Relaxed point defects in ZnSnN2 (P-4m2)

Each is one defect in a periodic cell, named by the atoms that it adds and removes. Nearby atoms may have rearranged, and its site needn't be the most stable one. Unless it was free, the lattice is the bulk crystal's, which may come from another functional.

N in place of one Zn atom (N33Sn16Zn15, charge +3), loosely relaxed in r2SCAN+rVV10:
64
Lattice="-6.7497 -6.7497 0 6.7497 -6.7497 0 0 -6.7497 9.3623" pbc="T T T"
Zn 0.001 -6.746 0.003
Zn -3.373 -3.372 0
Zn 3.374 -3.373 0
Zn -3.343 -6.751 0.072
Zn 3.353 -6.751 0.066
N 0.002 -12.204 0.844
N 0.002 -1.348 0.885
N -0.002 -8.482 1.135
N -3.364 -8.443 1.127
N 3.362 -8.441 1.124
N -3.361 -5.056 1.123
N 3.358 -5.057 1.121
N -0.003 -5.01 1.133
Sn -1.711 -11.875 2.284
Sn 1.71 -11.868 2.284
Sn -1.681 -8.452 2.341
Sn 1.683 -8.45 2.339
Sn -5.044 -8.388 2.291
Sn 5.043 -8.382 2.291
Sn 1.68 -5.051 2.339
Sn -1.681 -5.049 2.342
N -1.687 -13.499 3.542
N 1.681 -13.499 3.534
N -1.663 -10.189 3.488
N 1.663 -10.183 3.491
N -5.083 -10.073 3.497
N 5.084 -10.066 3.496
N -1.684 -6.751 3.521
N 1.682 -6.751 3.523
Zn -0.001 -16.848 4.679
Zn -0.001 -13.497 4.693
Zn -0.001 -10.151 4.677
Zn -3.374 -10.126 4.682
Zn 3.375 -10.127 4.682
Zn -3.353 -6.748 4.676
Zn -0.002 -6.75 4.665
Zn 3.344 -6.749 4.687
N -0.003 -15.182 5.839
N -0.003 -11.815 5.841
N -0.005 -8.431 5.822
N -0.004 -5.067 5.822
N -3.437 -11.836 5.877
N 3.427 -11.838 5.87
N -3.322 -8.41 5.865
N 3.31 -8.414 5.874
Sn -1.703 -15.178 7.022
Sn 1.7 -15.175 7.021
Sn -1.7 -11.812 7.026
Sn 1.697 -11.815 7.026
Sn -5.123 -11.783 7.074
Sn 5.116 -11.79 7.074
Sn -1.636 -8.452 7.075
Sn 1.625 -8.458 7.076
N -1.696 -16.859 8.236
N 1.693 -16.856 8.239
N -1.736 -13.497 8.229
N 1.732 -13.497 8.233
N -1.694 -10.132 8.238
N 1.69 -10.134 8.242
N -5.467 -13.491 8.508
N 5.437 -13.494 8.497
N 0.012 -20.216 9.344
Zn -0.002 -16.833 9.287
Zn -0.004 -10.129 9.308
